Relaxed surfaces of SiSc4B4S (P-6m2)

Miller indices refer to the conventional cell with roughly a = 3.3 Å, c = 14.0 Å. A slab's termination, or an adsorbate's site, needn't be the most stable one. Unless it was free, the lattice is the bulk crystal's, which may come from another functional.

A (0001) slab (8 B, 2 S, 8 Sc and 2 Si atoms), relaxed in r2SCAN with the first 6 atoms held:
20
Lattice="3.2286 0 0 0 5.5921 0 0 0 29.5444" pbc="T T F"
Sc 0 0 12.646
Sc 1.614 2.796 12.646
Si 0 1.864 14.772
Si 1.614 4.66 14.772
Sc 0 0 16.899
Sc 1.614 2.796 16.899
S 1.614 4.691 7.558
Sc 1.614 2.865 9.232
Sc 0 5.535 9.214
B 0 1.856 10.853
B 0 3.734 10.932
B 1.614 0.929 10.952
B 1.614 4.663 10.979
B 1.614 0.938 18.613
B 0 1.867 18.566
B 0 3.725 18.592
B 1.614 4.652 18.691
Sc 0 0.069 20.312
Sc 1.614 2.739 20.331
S 0 1.894 21.987

A (10-14) slab (20 B, 5 S, 20 Sc and 5 Si atoms), relaxed in r2SCAN with the first 14 atoms held:
50
Lattice="3.2286 0 0 0 18.4267 0 0 0 24.752" pbc="T T F"
B 1.614 15.272 10.636
B 1.614 4.635 11.894
S 0 0.162 11.996
Si 0 9.376 11.996
B 1.614 14.116 12.099
Sc 0 6.554 12.187
Sc 1.614 2.141 12.335
Sc 0 16.045 12.399
Sc 1.614 11.631 12.547
B 0 4.045 12.617
B 0 13.575 12.858
B 0 2.938 14.116
Si 1.614 7.679 14.219
S 1.614 16.892 14.219
S 0 3.741 7.335
Sc 0 9.757 7.471
B 1.614 8.026 7.698
Si 0 12.507 7.734
Sc 0 0.991 7.817
Sc 1.614 5.58 7.856
B 1.614 17.568 7.891
Sc 1.614 15.059 8.139
B 0 7.48 8.294
B 0 17.002 8.46
Si 1.614 11.318 9.347
S 1.614 1.869 9.673
B 0 6.348 9.706
B 0 15.813 9.872
Sc 0 3.867 10.018
Sc 1.614 8.34 10.025
Sc 1.614 17.747 10.229
B 1.614 5.735 10.401
Sc 0 13.393 10.367
B 0 12.474 14.306
Sc 1.614 4.819 14.388
Sc 0 0.447 14.481
Sc 0 9.936 14.694
Sc 1.614 14.364 14.713
B 1.614 2.348 14.799
B 1.614 11.912 15.031
Si 0 6.434 15.944
B 1.614 1.222 16.266
Sc 0 3.075 16.541
B 1.614 10.754 16.465
B 0 0.594 16.777
Sc 0 12.565 16.769
S 0 15.093 16.805
Sc 1.614 17.231 16.829
B 0 10.166 16.988
Sc 1.614 8.415 17.085

A (11-28) slab (36 B, 9 S, 36 Sc and 9 Si atoms), relaxed in r2SCAN with the first 30 atoms held:
90
Lattice="5.5921 0 0 0 19.5254 0 0 0 24.9778" pbc="T T F"
B 3.728 3.818 11.147
Sc 2.796 6.185 11.082
Sc 2.796 1.486 11.243
B 1.864 3.84 11.167
Si 1.864 8.848 11.278
Sc 2.796 16.21 11.313
S 1.864 18.611 11.278
B 1.864 13.856 11.389
B 3.728 13.879 11.41
Sc 2.796 11.511 11.474
Sc 0 5.118 12.293
B 0.932 2.75 12.357
B 4.66 2.773 12.378
Sc 0 0.419 12.454
Si 4.66 7.78 12.489
Sc 0 15.142 12.524
S 4.66 17.543 12.489
B 0.932 12.811 12.62
B 4.66 12.788 12.6
Sc 0 10.443 12.685
Sc 2.796 4.05 13.504
B 1.864 1.705 13.588
B 3.728 1.682 13.568
Si 1.864 6.713 13.7
Sc 2.796 14.074 13.735
S 1.864 16.475 13.7
Sc 2.796 18.876 13.665
B 1.864 11.72 13.811
B 3.728 11.743 13.831
Sc 2.796 9.375 13.895
S 4.729 2.561 7.306
Sc 5.504 9.247 7.516
Sc 5.567 4.876 7.64
Sc 5.532 19.452 7.699
B 0.832 7.069 7.827
B 4.74 7.07 7.834
Sc 5.543 14.983 7.902
B 4.709 17.175 8.03
B 0.797 17.186 8.052
Si 3.589 11.154 8.397
Sc 2.799 8.266 8.546
S 1.899 1.263 8.624
Sc 2.853 3.645 8.808
B 1.871 5.943 8.756
B 3.733 5.976 8.798
Sc 2.754 18.335 8.829
B 1.827 16.017 8.981
B 3.703 16.072 9.029
Sc 2.758 13.703 9.103
Si 1.351 10.45 9.434
Sc 0.016 2.584 9.947
S 4.653 0.212 10.018
B 0.947 4.88 9.961
B 4.655 4.9 9.974
Sc 0.033 7.281 10.016
Si 4.579 9.81 10.177
B 4.635 14.91 10.168
B 0.916 14.954 10.218
Sc 5.589 17.303 10.232
Sc 5.496 12.586 10.261
Sc 5.496 2.975 14.717
Sc 5.589 17.783 14.746
B 0.916 0.606 14.76
B 4.635 0.65 14.81
Si 4.579 5.751 14.8
Sc 0.033 8.28 14.961
B 0.947 10.681 15.017
B 4.655 10.661 15.004
Sc 0.016 12.977 15.031
S 4.653 15.348 14.96
Si 1.351 5.111 15.544
Sc 2.758 1.858 15.875
B 3.703 19.014 15.949
B 1.827 19.069 15.996
Sc 2.754 16.751 16.149
B 1.871 9.618 16.221
B 3.733 9.585 16.18
Sc 2.853 11.915 16.17
Sc 2.799 7.295 16.432
S 1.899 14.298 16.354
Si 3.589 4.407 16.581
B 0.797 17.901 16.926
B 4.709 17.911 16.947
Sc 5.543 0.578 17.076
B 4.74 8.491 17.144
B 0.832 8.492 17.151
Sc 5.567 10.685 17.337
Sc 5.532 15.634 17.279
Sc 5.504 6.314 17.462
S 4.729 13 17.672
